Relaxed crystal structures

HfNb15V15WO80 (Pm), relaxed in r2SCAN:
{"group": "Pm", "cell": {"a": 11.931, "b": 11.134, "c": 13.968, "beta": 90.08}, "sites": [["Hf", "1a", 0.3395, 0, 0.4893], ["W", "1a", 0.5565, 0, 0.6796], ["Nb", "1a", 0.0597, 0, 0.0779], ["Nb", "1a", 0.0463, 0, 0.5799], ["Nb", "1a", 0.5612, 0, 0.1696], ["V", "1a", 0.3467, 0, 0.984], ["V", "1a", 0.8468, 0, 0.2638], ["V", "1a", 0.842, 0, 0.7706], ["O", "1a", 0.2058, 0, 0.0156], ["O", "1a", 0.1812, 0, 0.5127], ["O", "1a", 0.7051, 0, 0.235], ["O", "1a", 0.7003, 0, 0.7404], ["O", "1a", 0.4256, 0, 0.0862], ["O", "1a", 0.4261, 0, 0.6077], ["O", "1a", 0.9235, 0, 0.1602], ["O", "1a", 0.9128, 0, 0.6662], ["Nb", "1b", 0.0553, 0.5, 0.0819], ["Nb", "1b", 0.0605, 0.5, 0.5776], ["Nb", "1b", 0.5591, 0.5, 0.1755], ["Nb", "1b", 0.5598, 0.5, 0.6682], ["V", "1b", 0.346, 0.5, 0.4831], ["V", "1b", 0.3434, 0.5, 0.9871], ["V", "1b", 0.8454, 0.5, 0.2646], ["V", "1b", 0.8461, 0.5, 0.7644], ["O", "1b", 0.2057, 0.5, 0.0214], ["O", "1b", 0.2029, 0.5, 0.5124], ["O", "1b", 0.7047, 0.5, 0.2393], ["O", "1b", 0.7044, 0.5, 0.7336], ["O", "1b", 0.4247, 0.5, 0.0858], ["O", "1b", 0.424, 0.5, 0.5874], ["O", "1b", 0.9166, 0.5, 0.158], ["O", "1b", 0.925, 0.5, 0.6625], ["Nb", "2c", 0.4374, 0.2463, 0.3262], ["Nb", "2c", 0.4386, 0.2564, 0.8306], ["Nb", "2c", 0.9386, 0.2509, 0.4222], ["Nb", "2c", 0.9417, 0.2514, 0.9227], ["V", "2c", 0.1515, 0.2497, 0.2374], ["V", "2c", 0.1532, 0.2489, 0.7352], ["V", "2c", 0.6549, 0.2517, 0.0146], ["V", "2c", 0.6505, 0.2454, 0.516], ["O", "2c", 0.2945, 0.2566, 0.257], ["O", "2c", 0.2965, 0.2446, 0.7617], ["O", "2c", 0.79, 0.2502, 0.4837], ["O", "2c", 0.7966, 0.2521, 0.9858], ["O", "2c", 0.0785, 0.2448, 0.3437], ["O", "2c", 0.0774, 0.2526, 0.8393], ["O", "2c", 0.5742, 0.2461, 0.4133], ["O", "2c", 0.5746, 0.254, 0.9119], ["O", "2c", 0.0017, 0.1257, 0.0003], ["O", "2c", -0.0144, 0.1264, 0.5051], ["O", "2c", 0.0015, 0.3758, 0.0005], ["O", "2c", -0.0026, 0.3753, 0.5004], ["O", "2c", 0.5001, 0.1249, 0.2473], ["O", "2c", 0.5074, 0.1233, 0.754], ["O", "2c", 0.5019, 0.376, 0.2489], ["O", "2c", 0.4979, 0.3753, 0.7497], ["O", "2c", 0.1226, 0.1256, 0.173], ["O", "2c", 0.1167, 0.1254, 0.6737], ["O", "2c", 0.1138, 0.3742, 0.1759], ["O", "2c", 0.1248, 0.3734, 0.6702], ["O", "2c", 0.6251, 0.1261, 0.0776], ["O", "2c", 0.6206, 0.1211, 0.5835], ["O", "2c", 0.6263, 0.3745, 0.0787], ["O", "2c", 0.6207, 0.3716, 0.5797], ["O", "2c", 0.3702, 0.1397, 0.415], ["O", "2c", 0.3766, 0.1239, 0.9194], ["O", "2c", 0.377, 0.3789, 0.418], ["O", "2c", 0.3709, 0.3747, 0.9204], ["O", "2c", 0.877, 0.1245, 0.3275], ["O", "2c", 0.8751, 0.125, 0.8323], ["O", "2c", 0.8782, 0.3753, 0.3274], ["O", "2c", 0.8764, 0.3759, 0.8288]]}

NbVO5 (P212121), no spin, relaxed in r2SCAN:
{"group": "P2_12_12_1", "cell": {"a": 11.884, "b": 5.532, "c": 6.953}, "sites": [["Nb", "4a", 0.0586, 0.2647, 0.4051], ["V", "4a", 0.3458, 0.2328, 0.2194], ["O", "4a", 0.0072, -0.0225, 0.2699], ["O", "4a", 0.2043, 0.2564, 0.2757], ["O", "4a", 0.4231, 0.2455, 0.4272], ["O", "4a", 0.1166, 0.5342, 0.5734], ["O", "4a", 0.1305, 1.0312, 0.6089]]}
